Relaxed structures: Al0.875Ga0.125As0.5Sb0.5/In0.75Al0.0625Ga0.1875As on InP(001)

Each layer is strained to the substrate's lattice, and an alloy is one quasirandom cell.

A superlattice of the two layers (Al22As38Ga9In17Sb10), relaxed in r2SCAN:
96
Lattice="8.3226 0 0 0 8.3226 0 0 0 36.0011" pbc="T T T"
Al 0.05 4.136 0.717
Al 4.189 0.004 0.828
Al 8.298 0.027 0.757
Ga 4.117 4.161 0.792
As 2.059 0.015 2.141
As 6.269 0.029 2.213
As 2.054 4.14 2.169
Sb 6.265 4.147 2.295
Ga 2.016 6.249 3.533
Al 2.067 2.063 3.59
Al 6.347 6.383 3.683
Al 6.248 1.954 3.757
As 0.047 2.042 5.061
As 4.108 2.024 5.053
As 0.06 6.286 5.069
Sb 4.126 6.274 5.118
Al 0.02 4.159 6.391
Al 0.112 0.011 6.509
Al 4.149 4.014 6.512
Al 4.03 0.125 6.631
Sb 6.27 0.038 8.062
As 2.03 0.056 8.063
Sb 2.043 4.13 8.079
Sb 6.287 4.114 8.057
Al 2.073 6.377 9.497
Al 1.966 1.969 9.623
Al 6.243 6.239 9.619
Al 6.378 2.073 9.743
As 0.057 2.024 11.187
Sb 4.129 2.043 11.163
Sb 0.045 6.283 11.175
Sb 4.114 6.293 11.168
Al 0.134 4.045 12.598
Ga 4.028 4.164 12.691
Al 4.157 0.013 12.845
Al 0.018 0.103 12.759
Sb 6.265 4.138 14.078
As 2.068 0.04 14.207
As 6.266 0.056 14.172
As 2.044 4.124 14.165
Ga 1.997 6.232 15.535
Al 6.351 6.333 15.543
Al 2.097 2.094 15.643
Al 6.221 2.028 15.669
As 8.316 2.07 16.969
Sb 4.176 6.162 17.038
As 8.321 6.257 16.982
As 4.166 2.162 17.067
In 8.295 0.012 18.593
In 8.274 4.15 18.566
In 4.178 0.077 18.667
Al 4.196 4.063 18.653
As 2.153 4.125 20.015
As 2.053 0.028 20.146
As 6.164 4.134 20.187
As 6.256 0.013 20.272
In 2.091 6.207 21.607
Ga 6.227 6.224 21.609
In 2.068 2.112 21.695
Ga 6.244 2.088 21.656
As 4.275 2.081 23.137
As 4.258 6.236 23.083
As 8.223 6.224 23.067
As 8.199 2.091 23.154
In 4.221 4.182 24.703
In 8.261 4.191 24.717
In 4.215 8.296 24.703
In 8.261 8.288 24.715
As 2.085 4.163 26.217
As 2.09 8.32 26.241
As 6.236 4.262 26.366
As 6.223 8.217 26.387
In 2.108 2.096 27.833
In 6.223 2.094 27.834
In 2.105 6.226 27.833
Ga 6.226 6.222 27.844
As 8.215 6.237 29.28
As 8.314 2.08 29.374
As 4.276 6.14 29.366
As 4.181 2.184 29.465
Al 4.219 4.186 30.906
In 8.263 4.184 30.918
In 4.229 8.296 30.89
In 8.236 8.296 30.906
As 2.185 4.197 32.288
As 2.077 8.296 32.342
As 6.139 4.17 32.511
As 6.222 8.316 32.606
In 2.114 2.088 33.85
Ga 6.206 2.103 33.945
In 2.097 6.242 33.92
Ga 6.217 6.221 33.97
As 8.258 2.084 35.346
As 4.224 2.075 35.433
As 8.242 6.239 35.409
As 4.233 6.251 35.454
